Relaxed point defects in Zr3CoSi3 (C2/m)

Each is one defect in a periodic cell, named by the atoms that it adds and removes. Nearby atoms may have rearranged, and its site needn't be the most stable one. Unless it was free, the lattice is the bulk crystal's, which may come from another functional.

One Zr vacancy (Co12Si36Zr35, net moment 0.4 μB), relaxed in r2SCAN:
83
Lattice="9.9017 0 -0.0072 0 -11.5936 0 9.466 28.9839 -12.0619" pbc="T T T"
Si 15.222 17.39 -11.156
Si 15.207 21.248 -11.155
Si 15.207 25.127 -11.155
Si 10.228 15.459 -11.126
Zr 13.005 15.463 -11.09
Zr 17.959 17.39 -11.109
Si 10.228 19.322 -11.126
Zr 13.005 19.318 -11.09
Zr 17.964 21.241 -11.082
Si 10.258 23.187 -11.149
Zr 13.011 23.187 -11.096
Zr 17.964 25.134 -11.082
Zr 15.83 11.594 -9.339
Zr 10.871 13.536 -9.329
Zr 15.819 15.47 -9.328
Zr 10.863 17.39 -9.307
Zr 15.819 19.31 -9.328
Zr 10.871 21.245 -9.329
Si 8.797 11.594 -9.195
Si 13.746 13.53 -9.189
Si 13.733 17.39 -9.191
Si 13.746 21.25 -9.189
Si 8.756 15.564 -9.09
Si 8.756 19.217 -9.09
Zr 12.92 7.727 -7.484
Zr 7.993 9.673 -7.489
Zr 12.936 11.594 -7.486
Zr 7.993 13.514 -7.489
Zr 12.92 15.46 -7.484
Co 14.921 5.797 -7.107
Co 10.005 7.75 -7.112
Co 14.937 9.657 -7.109
Co 9.99 11.594 -7.102
Co 14.937 13.53 -7.109
Co 10.005 15.437 -7.112
Si 11.003 5.797 -6.572
Si 6.106 7.708 -6.623
Si 11.043 9.662 -6.607
Si 6.085 11.594 -6.609
Si 11.043 13.525 -6.607
Si 6.106 15.48 -6.623
Si 13.289 1.932 -5.459
Si 8.348 3.905 -5.509
Si 13.269 5.797 -5.465
Si 8.348 7.688 -5.509
Si 13.289 9.662 -5.459
Si 8.336 11.594 -5.454
Co 9.378 1.948 -4.977
Co 4.425 3.866 -4.972
Co 4.425 7.727 -4.972
Co 9.378 9.645 -4.977
Co 4.438 11.594 -4.959
Co 9.374 5.797 -4.907
Zr 11.388 0 -4.58
Zr 6.444 1.954 -4.6
Zr 11.387 3.864 -4.575
Zr 6.462 5.797 -4.632
Zr 11.387 7.73 -4.575
Zr 6.444 9.639 -4.6
Si 5.623 -3.879 -2.895
Si 10.569 -1.93 -2.881
Si 5.624 0 -2.891
Si 10.569 1.93 -2.881
Si 5.623 3.879 -2.895
Si 10.569 5.797 -2.873
Zr 8.487 -3.87 -2.748
Zr 3.534 -1.931 -2.734
Zr 8.483 0 -2.742
Zr 3.534 1.931 -2.734
Zr 8.487 3.87 -2.748
Zr 3.534 5.797 -2.733
Zr 1.402 -7.734 -0.967
Zr 6.357 -5.797 -0.975
Zr 1.402 -3.86 -0.967
Zr 6.357 -1.932 -0.981
Zr 1.397 0 -0.959
Zr 6.357 1.932 -0.981
Si 4.162 -7.732 -0.916
Si 9.109 -5.797 -0.907
Si 4.162 -3.861 -0.916
Si 9.11 -1.936 -0.913
Si 4.164 0 -0.917
Si 9.11 1.936 -0.913

One Co vacancy (Co11Si36Zr36, net moment 1.5 μB), relaxed in r2SCAN:
83
Lattice="9.9017 0 -0.0072 0 -11.5936 0 9.466 28.9839 -12.0619" pbc="T T T"
Si 10.262 15.461 -11.153
Si 15.208 17.39 -11.162
Si 10.262 19.32 -11.153
Si 15.211 21.255 -11.157
Si 15.211 25.119 -11.157
Zr 13.015 15.457 -11.097
Zr 17.962 17.39 -11.098
Zr 13.015 19.324 -11.097
Zr 17.967 21.261 -11.093
Si 10.254 23.187 -11.138
Zr 13.015 23.187 -11.092
Zr 17.967 25.113 -11.093
Zr 15.839 11.594 -9.335
Zr 10.889 13.528 -9.331
Zr 15.844 15.461 -9.335
Zr 10.891 17.39 -9.332
Zr 15.844 19.319 -9.335
Zr 10.889 21.253 -9.331
Si 8.802 11.594 -9.172
Si 13.755 13.525 -9.189
Si 8.803 15.451 -9.196
Si 13.752 17.39 -9.198
Si 8.803 19.329 -9.196
Si 13.755 21.255 -9.189
Zr 12.926 7.725 -7.505
Zr 7.989 9.649 -7.47
Zr 12.931 11.594 -7.485
Zr 7.989 13.538 -7.47
Zr 12.926 15.462 -7.505
Zr 7.991 17.39 -7.499
Co 14.936 5.797 -7.119
Co 9.994 7.744 -7.14
Co 14.937 9.66 -7.108
Co 9.985 11.594 -7.094
Co 14.937 13.527 -7.108
Co 9.994 15.443 -7.14
Si 10.961 5.797 -6.604
Si 6.088 7.725 -6.606
Si 11.037 9.661 -6.612
Si 6.083 11.594 -6.603
Si 11.037 13.526 -6.612
Si 6.088 15.462 -6.606
Si 13.269 1.941 -5.461
Si 8.383 3.974 -5.46
Si 13.25 5.797 -5.484
Si 8.383 7.619 -5.46
Si 13.269 9.652 -5.461
Si 8.339 11.594 -5.447
Co 9.368 1.975 -4.967
Co 4.419 3.876 -4.968
Co 4.419 7.717 -4.968
Co 9.368 9.619 -4.967
Co 4.419 11.594 -4.963
Zr 11.372 0 -4.583
Zr 6.429 1.939 -4.588
Zr 11.349 3.892 -4.592
Zr 6.451 5.797 -4.597
Zr 11.349 7.701 -4.592
Zr 6.429 9.654 -4.588
Si 5.612 -3.869 -2.883
Si 10.577 -1.939 -2.878
Si 5.611 0 -2.888
Si 10.577 1.939 -2.878
Si 5.612 3.869 -2.883
Si 10.591 5.797 -2.831
Zr 8.475 -3.842 -2.721
Zr 3.524 -1.941 -2.733
Zr 8.48 0 -2.729
Zr 3.524 1.941 -2.733
Zr 8.475 3.842 -2.721
Zr 3.535 5.797 -2.735
Zr 1.416 -7.726 -0.953
Zr 6.363 -5.797 -0.972
Zr 1.416 -3.868 -0.953
Zr 6.361 -1.934 -0.982
Zr 1.409 0 -0.975
Zr 6.361 1.934 -0.982
Si 4.166 -7.725 -0.914
Si 9.119 -5.797 -0.922
Si 4.166 -3.869 -0.914
Si 9.116 -1.934 -0.913
Si 4.162 0 -0.92
Si 9.116 1.934 -0.913

One Si vacancy (Co12Si35Zr36, net moment 0.3 μB), relaxed in r2SCAN:
83
Lattice="9.9017 0 -0.0072 0 -11.5936 0 9.466 28.9839 -12.0619" pbc="T T T"
Si 10.254 15.452 -11.151
Si 15.211 17.39 -11.159
Si 10.254 19.329 -11.151
Si 15.206 21.267 -11.162
Si 10.135 23.187 -11.222
Si 15.206 25.108 -11.162
Zr 13.009 15.454 -11.095
Zr 17.973 17.39 -11.106
Zr 13.009 19.327 -11.095
Zr 17.963 21.25 -11.071
Zr 12.983 23.187 -11.09
Zr 17.963 25.125 -11.071
Zr 15.846 11.594 -9.34
Zr 10.888 13.502 -9.336
Zr 15.841 15.451 -9.341
Zr 10.89 17.39 -9.341
Zr 15.841 19.33 -9.341
Zr 10.888 21.278 -9.336
Si 8.804 11.594 -9.203
Si 13.751 13.519 -9.195
Si 8.803 15.455 -9.191
Si 13.757 17.39 -9.192
Si 8.803 19.325 -9.191
Si 13.751 21.261 -9.195
Zr 12.934 7.736 -7.494
Zr 7.994 9.669 -7.492
Zr 12.933 11.594 -7.487
Zr 7.994 13.518 -7.492
Zr 12.934 15.451 -7.494
Zr 7.99 17.39 -7.486
Co 14.942 5.797 -7.119
Co 9.986 7.726 -7.103
Co 14.939 9.66 -7.104
Co 9.99 11.594 -7.086
Co 14.939 13.527 -7.104
Co 9.986 15.461 -7.103
Si 11.047 5.797 -6.619
Si 6.089 7.728 -6.607
Si 11.037 9.658 -6.606
Si 6.093 11.594 -6.605
Si 11.037 13.529 -6.606
Si 6.089 15.459 -6.607
Si 13.28 1.935 -5.462
Si 13.291 5.797 -5.476
Si 13.28 9.659 -5.462
Si 8.333 3.863 -5.449
Si 8.333 7.731 -5.449
Si 8.331 11.594 -5.447
Co 9.381 1.935 -4.96
Co 4.429 3.865 -4.959
Co 9.386 5.797 -5.001
Co 4.429 7.729 -4.959
Co 9.381 9.658 -4.96
Co 4.428 11.594 -4.956
Zr 11.382 0 -4.578
Zr 6.439 1.938 -4.58
Zr 11.38 3.883 -4.579
Zr 6.447 5.797 -4.564
Zr 11.38 7.71 -4.579
Zr 6.439 9.655 -4.58
Si 5.618 -3.864 -2.877
Si 10.56 -1.938 -2.887
Si 5.62 0 -2.877
Si 10.56 1.938 -2.887
Si 5.618 3.864 -2.877
Si 10.523 5.797 -2.835
Zr 8.492 -3.911 -2.74
Zr 3.53 -1.934 -2.731
Zr 8.486 0 -2.72
Zr 3.53 1.934 -2.731
Zr 8.492 3.911 -2.74
Zr 3.537 5.797 -2.738
Zr 1.399 -7.733 -0.977
Zr 6.327 -5.797 -0.997
Zr 1.399 -3.861 -0.977
Zr 6.353 -1.942 -0.977
Zr 1.401 0 -0.973
Zr 6.353 1.942 -0.977
Si 4.152 -7.723 -0.913
Si 4.152 -3.871 -0.913
Si 9.11 -1.971 -0.918
Si 4.158 0 -0.912
Si 9.11 1.971 -0.918
